Relaxed structures: P6/mmm BaAg5(10-10) on P63/mmc C(0001)

3 cells of BaAg5(10-10) on 15 of C(0001), with [1-213] along [1-210]; the film is strained by +0.6% and −1.8% in the plane and +0.8% along its normal. The learned potential PET-MAD placed the film on the substrate, for up to three pairs of terminations. DFT then relaxed up to 6 Å on each side of the interface, with the rest of the substrate held and the rest of the film rigid, and the same atoms of each slab alone.

The interface (45 Ag, 9 Ba and 120 C atoms), relaxed in r2SCAN+rVV10:
174
Lattice="-3.684 -6.3809 0 8.596 -6.3809 0 0 0 40.32" pbc="T T F"
C 4.893 -11.348 6.827
C 3.665 -10.639 6.828
C 6.121 -10.639 6.828
C 1.209 -9.221 6.827
C 3.665 -9.221 6.827
C 6.121 -9.221 6.827
C -0.019 -8.512 6.828
C 2.437 -8.512 6.828
C 4.893 -8.512 6.828
C 7.349 -8.512 6.828
C -2.475 -7.094 6.827
C -0.019 -7.094 6.827
C 2.437 -7.094 6.827
C 4.893 -7.094 6.827
C 7.349 -7.094 6.827
C -1.247 -6.386 6.828
C 1.209 -6.386 6.828
C 3.665 -6.386 6.828
C 6.121 -6.386 6.828
C 8.577 -6.386 6.828
C -1.247 -4.967 6.827
C 1.209 -4.967 6.827
C 3.665 -4.967 6.827
C 6.121 -4.967 6.827
C -0.019 -4.259 6.828
C 2.437 -4.259 6.828
C 4.893 -4.259 6.828
C -0.019 -2.84 6.827
C 2.437 -2.84 6.827
C 1.209 -2.132 6.828
C 3.678 -10.637 10.331
C 6.134 -10.637 10.331
C 2.45 -9.928 10.331
C 4.906 -9.928 10.331
C -0.006 -8.51 10.331
C 2.45 -8.51 10.331
C 4.906 -8.51 10.331
C 7.362 -8.51 10.331
C -1.234 -7.801 10.331
C 1.222 -7.801 10.331
C 3.678 -7.801 10.331
C 6.134 -7.801 10.331
C -1.234 -6.383 10.331
C 1.222 -6.383 10.331
C 3.678 -6.383 10.331
C 6.134 -6.383 10.331
C 8.59 -6.383 10.331
C -2.462 -5.674 10.331
C -0.006 -5.674 10.331
C 2.45 -5.674 10.331
C 4.906 -5.674 10.331
C 7.362 -5.674 10.331
C -0.006 -4.256 10.331
C 2.45 -4.256 10.331
C 4.906 -4.256 10.331
C -1.234 -3.547 10.331
C 1.222 -3.547 10.331
C 3.678 -3.547 10.331
C 1.222 -2.129 10.331
C -0.006 -1.42 10.331
C 4.961 -11.257 13.724
C 3.729 -10.557 13.723
C 1.277 -9.137 13.724
C 3.733 -9.138 13.722
C 6.19 -9.134 13.72
C 0.051 -8.426 13.725
C 2.506 -8.429 13.723
C 4.961 -8.429 13.72
C -2.406 -7.003 13.726
C 0.051 -7.008 13.725
C 2.504 -7.011 13.722
C 4.957 -7.012 13.72
C 7.421 -7.007 13.719
C -3.633 -6.294 13.723
C -1.176 -6.297 13.726
C 1.279 -6.298 13.722
C 3.732 -6.301 13.722
C 6.188 -6.306 13.72
C -1.176 -4.879 13.725
C 1.276 -4.88 13.722
C 3.732 -4.883 13.723
C 6.186 -4.888 13.723
C -2.404 -4.171 13.724
C 0.052 -4.168 13.724
C 2.506 -4.172 13.723
C 4.961 -4.174 13.724
C 2.506 -2.754 13.726
C 0.053 -2.75 13.724
C -1.177 -2.045 13.72
C 1.282 -2.04 13.726
C 4.93 -8.458 17.047
C 2.463 -5.634 17.032
C 2.463 -4.207 17.03
C 4.916 -12.716 17.061
C 3.692 -10.587 17.075
C 6.149 -10.592 17.076
C 2.466 -9.886 17.096
C 4.928 -9.884 17.055
C 0.009 -8.465 17.113
C 2.467 -8.462 17.095
C 7.374 -8.466 17.055
C -1.212 -7.76 17.091
C 1.242 -7.76 17.115
C 3.703 -7.757 17.079
C 6.158 -7.752 17.056
C -1.218 -6.336 17.088
C 1.232 -6.337 17.079
C 3.688 -6.335 17.067
C 6.145 -6.331 17.067
C -2.445 -5.633 17.075
C 0.012 -5.629 17.078
C 4.922 -5.631 17.061
C 7.379 -5.629 17.083
C 0.006 -4.208 17.055
C 4.92 -4.21 17.083
C -1.214 -3.507 17.059
C 1.239 -3.503 17.065
C 3.698 -3.506 17.079
C 1.237 -2.081 17.071
C 0.009 -1.38 17.051
Ba 4.114 -9.147 19.953
Ba -2.785 -7.001 19.953
Ba 2.517 -4.88 19.971
Ag 0.669 -8.066 20.338
Ag 6.01 -5.939 20.343
Ag -0.987 -3.814 20.342
Ag 1.483 -10.198 21.916
Ag 6.806 -8.068 21.919
Ag -0.143 -5.933 21.914
Ag 3.649 -11.776 22.738
Ag -0.674 -8.607 22.727
Ag 2.013 -7.521 22.727
Ag 4.644 -6.486 22.723
Ag -2.31 -4.356 22.737
Ag 0.379 -3.262 22.721
Ag 4.148 -9.129 23.482
Ag -2.808 -7 23.483
Ag 2.512 -4.873 23.486
Ag 4.968 -11.254 25.255
Ba 1.489 -10.19 25.255
Ba 6.811 -8.063 25.255
Ag 3.331 -7 25.255
Ba -0.148 -5.936 25.255
Ag 1.694 -2.746 25.255
Ag 4.151 -9.127 26.952
Ag -2.808 -7 26.952
Ag 2.513 -4.873 26.952
Ag 3.639 -11.784 27.799
Ag -0.66 -8.595 27.796
Ag 2.001 -7.53 27.799
Ag 4.661 -6.468 27.796
Ag -2.298 -4.341 27.796
Ag 0.364 -3.276 27.799
Ag 1.49 -10.19 28.643
Ag 6.811 -8.063 28.643
Ag -0.147 -5.936 28.643
Ba 4.149 -9.124 30.324
Ag 0.672 -8.062 30.32
Ba -2.809 -6.997 30.324
Ag 5.993 -5.935 30.32
Ba 2.512 -4.871 30.324
Ag -0.965 -3.808 30.32
Ag 1.489 -10.186 32.17
Ag 6.81 -8.059 32.17
Ag -0.148 -5.932 32.17
Ag 3.665 -11.77 32.776
Ag 2.028 -7.516 32.776
Ag 4.633 -6.477 32.776
Ag -2.326 -4.35 32.776
Ag 0.391 -3.262 32.776
Ag 2.995 -2.223 32.776
Ag 4.149 -9.123 33.528
Ag -2.809 -6.996 33.528
Ag 2.512 -4.869 33.528

The strained slab of P6/mmm BaAg5(10-10) alone (45 Ag and 9 Ba atoms), relaxed in r2SCAN+rVV10:
54
Lattice="-3.684 -6.3809 0 8.596 -6.3809 0 0 0 26.88" pbc="T T F"
Ba 4.154 -9.111 6.703
Ba -2.805 -6.984 6.703
Ba 2.517 -4.857 6.703
Ag 0.672 -8.051 6.937
Ag 5.993 -5.924 6.937
Ag -0.965 -3.797 6.937
Ag 1.495 -10.177 8.583
Ag 6.816 -8.05 8.583
Ag -0.142 -5.923 8.583
Ag 3.662 -11.759 9.348
Ag 2.025 -7.505 9.348
Ag 0.388 -3.251 9.348
Ag -0.672 -8.595 9.352
Ag 4.649 -6.468 9.352
Ag -2.309 -4.341 9.352
Ag 4.155 -9.114 10.134
Ag -2.804 -6.987 10.134
Ag 2.517 -4.86 10.134
Ag 4.973 -11.242 11.887
Ba 1.494 -10.177 11.887
Ba 6.816 -8.05 11.887
Ag 3.336 -6.988 11.887
Ba -0.143 -5.923 11.887
Ag 1.699 -2.734 11.887
Ag 4.156 -9.114 13.584
Ag -2.803 -6.987 13.584
Ag 2.518 -4.861 13.584
Ag 3.644 -11.772 14.431
Ag -0.655 -8.582 14.428
Ag 2.006 -7.518 14.431
Ag 4.666 -6.455 14.428
Ag -2.292 -4.329 14.428
Ag 0.369 -3.264 14.431
Ag 1.495 -10.178 15.275
Ag 6.816 -8.051 15.275
Ag -0.142 -5.924 15.275
Ba 4.154 -9.112 16.955
Ag 0.677 -8.05 16.952
Ba -2.804 -6.985 16.955
Ag 5.998 -5.923 16.952
Ba 2.517 -4.858 16.955
Ag -0.961 -3.796 16.952
Ag 1.494 -10.174 18.802
Ag 6.815 -8.047 18.802
Ag -0.143 -5.92 18.802
Ag 3.67 -11.758 19.408
Ag -0.684 -8.592 19.408
Ag 2.033 -7.504 19.408
Ag 4.638 -6.465 19.408
Ag -2.321 -4.338 19.408
Ag 0.396 -3.25 19.408
Ag 4.154 -9.111 20.159
Ag -2.804 -6.984 20.159
Ag 2.517 -4.857 20.159

The interface (45 Ag, 9 Ba and 120 C atoms), relaxed in r2SCAN+rVV10:
174
Lattice="-3.684 -6.3809 0 8.596 -6.3809 0 0 0 40.32" pbc="T T F"
C 4.893 -11.348 6.847
C 3.665 -10.639 6.847
C 6.121 -10.639 6.847
C 1.209 -9.221 6.847
C 3.665 -9.221 6.847
C 6.121 -9.221 6.847
C -0.019 -8.512 6.847
C 2.437 -8.512 6.847
C 4.893 -8.512 6.847
C 7.349 -8.512 6.847
C -2.475 -7.094 6.847
C -0.019 -7.094 6.847
C 2.437 -7.094 6.847
C 4.893 -7.094 6.847
C 7.349 -7.094 6.847
C -1.247 -6.386 6.847
C 1.209 -6.386 6.847
C 3.665 -6.386 6.847
C 6.121 -6.386 6.847
C 8.577 -6.386 6.847
C -1.247 -4.967 6.847
C 1.209 -4.967 6.847
C 3.665 -4.967 6.847
C 6.121 -4.967 6.847
C -0.019 -4.259 6.847
C 2.437 -4.259 6.847
C 4.893 -4.259 6.847
C -0.019 -2.84 6.847
C 2.437 -2.84 6.847
C 1.209 -2.132 6.847
C 3.678 -10.637 10.35
C 6.134 -10.637 10.35
C 2.45 -9.928 10.35
C 4.906 -9.928 10.35
C -0.006 -8.51 10.35
C 2.45 -8.51 10.35
C 4.906 -8.51 10.35
C 7.362 -8.51 10.35
C -1.234 -7.801 10.35
C 1.222 -7.801 10.35
C 3.678 -7.801 10.35
C 6.134 -7.801 10.35
C -1.234 -6.383 10.35
C 1.222 -6.383 10.35
C 3.678 -6.383 10.35
C 6.134 -6.383 10.35
C 8.59 -6.383 10.35
C -2.462 -5.674 10.35
C -0.006 -5.674 10.35
C 2.45 -5.674 10.35
C 4.906 -5.674 10.35
C 7.362 -5.674 10.35
C -0.006 -4.256 10.35
C 2.45 -4.256 10.35
C 4.906 -4.256 10.35
C -1.234 -3.547 10.35
C 1.222 -3.547 10.35
C 3.678 -3.547 10.35
C 1.222 -2.129 10.35
C -0.006 -1.42 10.35
C 4.901 -11.335 13.704
C 3.674 -10.625 13.704
C 6.13 -10.625 13.704
C 1.216 -9.209 13.705
C 3.671 -9.207 13.704
C 6.126 -9.207 13.704
C -0.011 -8.498 13.705
C 2.443 -8.498 13.704
C 4.899 -8.498 13.704
C 7.353 -8.496 13.704
C -2.469 -7.079 13.704
C -0.011 -7.08 13.705
C 2.445 -7.08 13.704
C 4.897 -7.08 13.704
C 7.352 -7.078 13.704
C -1.239 -6.373 13.705
C 1.218 -6.372 13.704
C 3.672 -6.367 13.705
C 6.124 -6.37 13.705
C 8.583 -6.372 13.704
C -1.24 -4.955 13.705
C 1.212 -4.954 13.704
C 6.128 -4.952 13.705
C 3.667 -4.949 13.704
C -0.013 -4.242 13.704
C 2.439 -4.242 13.704
C 4.899 -4.246 13.705
C -0.015 -2.824 13.705
C 2.442 -2.824 13.704
C 1.214 -2.116 13.705
C 3.721 -10.632 17.067
C 2.493 -9.922 17.063
C 4.951 -9.923 17.066
C 0.037 -8.505 17.07
C 2.493 -8.505 17.056
C 4.95 -8.505 17.067
C -1.19 -7.797 17.071
C 1.265 -7.797 17.062
C 3.723 -7.798 17.06
C 6.18 -7.798 17.07
C -3.644 -6.379 17.055
C -1.188 -6.38 17.071
C 1.264 -6.378 17.063
C 3.724 -6.379 17.062
C 6.179 -6.38 17.07
C -2.415 -5.67 17.066
C 0.038 -5.668 17.068
C 2.495 -5.671 17.059
C 4.953 -5.671 17.07
C 7.408 -5.671 17.066
C -2.419 -4.252 17.067
C 0.038 -4.25 17.065
C 2.498 -4.254 17.064
C 4.951 -4.253 17.072
C -1.191 -3.544 17.065
C 1.27 -3.546 17.065
C 3.724 -3.542 17.073
C -1.189 -2.126 17.063
C 1.266 -2.127 17.066
C 0.039 -1.415 17.056
Ag 4.022 -11.195 19.955
Ag 2.392 -6.938 19.977
Ag 0.776 -2.678 19.962
Ag 1.908 -9.589 20.697
Ag 4.518 -8.545 20.692
Ag 7.235 -7.467 20.69
Ag -2.441 -6.407 20.691
Ag 0.273 -5.327 20.693
Ag 2.886 -4.289 20.698
Ag -0.267 -7.998 21.304
Ag 5.061 -5.878 21.304
Ag -1.903 -3.746 21.307
Ba 4.035 -11.193 23.144
Ag 5.876 -8.003 23.142
Ag -1.082 -5.875 23.143
Ag 4.239 -3.749 23.145
Ba 0.759 -2.683 23.146
Ba 2.397 -6.939 23.151
Ag -0.263 -8.003 24.836
Ag 5.058 -5.876 24.836
Ag -1.901 -3.749 24.836
Ag 1.885 -9.598 25.68
Ag 4.546 -8.533 25.683
Ag 7.206 -7.471 25.68
Ag -2.412 -6.406 25.683
Ag 0.247 -5.344 25.68
Ag 2.909 -4.279 25.683
Ag 4.035 -11.194 26.528
Ag 2.398 -6.94 26.528
Ag 0.76 -2.686 26.528
Ag 3.215 -9.067 28.224
Ba -0.264 -8.002 28.225
Ba 5.057 -5.875 28.225
Ag 1.578 -4.813 28.224
Ba -1.901 -3.748 28.225
Ag -0.06 -0.559 28.224
Ag 4.034 -11.192 29.953
Ag 2.397 -6.938 29.953
Ag 0.759 -2.684 29.953
Ag 4.532 -8.539 30.749
Ag -2.427 -6.412 30.749
Ag 2.894 -4.285 30.749
Ag 1.901 -9.59 30.756
Ag 7.222 -7.463 30.756
Ag 0.263 -5.336 30.756
Ag -0.262 -8 31.529
Ag 5.059 -5.873 31.529
Ag -1.899 -3.746 31.529
Ag 5.868 -8.003 33.201
Ag -1.09 -5.876 33.201
Ag 4.231 -3.749 33.201
Ba 4.032 -11.188 33.39
Ba 2.395 -6.934 33.39
Ba 0.758 -2.68 33.39

The strained slab of P6/mmm BaAg5(10-10) alone (45 Ag and 9 Ba atoms), relaxed in r2SCAN+rVV10:
54
Lattice="-3.684 -6.3809 0 8.596 -6.3809 0 0 0 26.88" pbc="T T F"
Ag 4.042 -11.207 6.726
Ag 2.406 -6.953 6.727
Ag 0.767 -2.7 6.726
Ag 1.923 -9.602 7.469
Ag 4.526 -8.559 7.469
Ag 7.243 -7.475 7.469
Ag -2.433 -6.431 7.469
Ag 0.285 -5.348 7.468
Ag 2.888 -4.304 7.469
Ag -0.255 -8.017 8.088
Ag 5.065 -5.891 8.088
Ag -1.892 -3.763 8.089
Ba 4.043 -11.208 9.915
Ag 5.885 -8.018 9.915
Ba 2.406 -6.955 9.916
Ag -1.073 -5.891 9.915
Ag 4.248 -3.764 9.915
Ba 0.768 -2.701 9.915
Ag -0.254 -8.019 11.606
Ag 5.067 -5.892 11.606
Ag -1.892 -3.765 11.606
Ag 1.893 -9.614 12.45
Ag 4.555 -8.549 12.453
Ag 7.215 -7.487 12.45
Ag -2.404 -6.422 12.453
Ag 0.256 -5.36 12.45
Ag 2.918 -4.295 12.453
Ag 4.044 -11.209 13.297
Ag 2.406 -6.955 13.297
Ag 0.769 -2.701 13.297
Ag 3.224 -9.082 14.994
Ba -0.255 -8.018 14.994
Ba 5.066 -5.891 14.994
Ag 1.587 -4.829 14.994
Ba -1.892 -3.764 14.994
Ag -0.051 -0.575 14.994
Ag 4.043 -11.208 16.723
Ag 2.405 -6.954 16.723
Ag 0.768 -2.7 16.723
Ag 1.91 -9.606 17.526
Ag 4.541 -8.554 17.519
Ag 7.231 -7.479 17.526
Ag -2.418 -6.428 17.519
Ag 0.272 -5.352 17.526
Ag 2.903 -4.301 17.519
Ag -0.253 -8.015 18.299
Ag 5.068 -5.889 18.299
Ag -1.89 -3.762 18.299
Ag 5.877 -8.018 19.97
Ag -1.081 -5.891 19.97
Ag 4.24 -3.765 19.97
Ba 4.041 -11.204 20.16
Ba 2.404 -6.95 20.16
Ba 0.767 -2.696 20.16
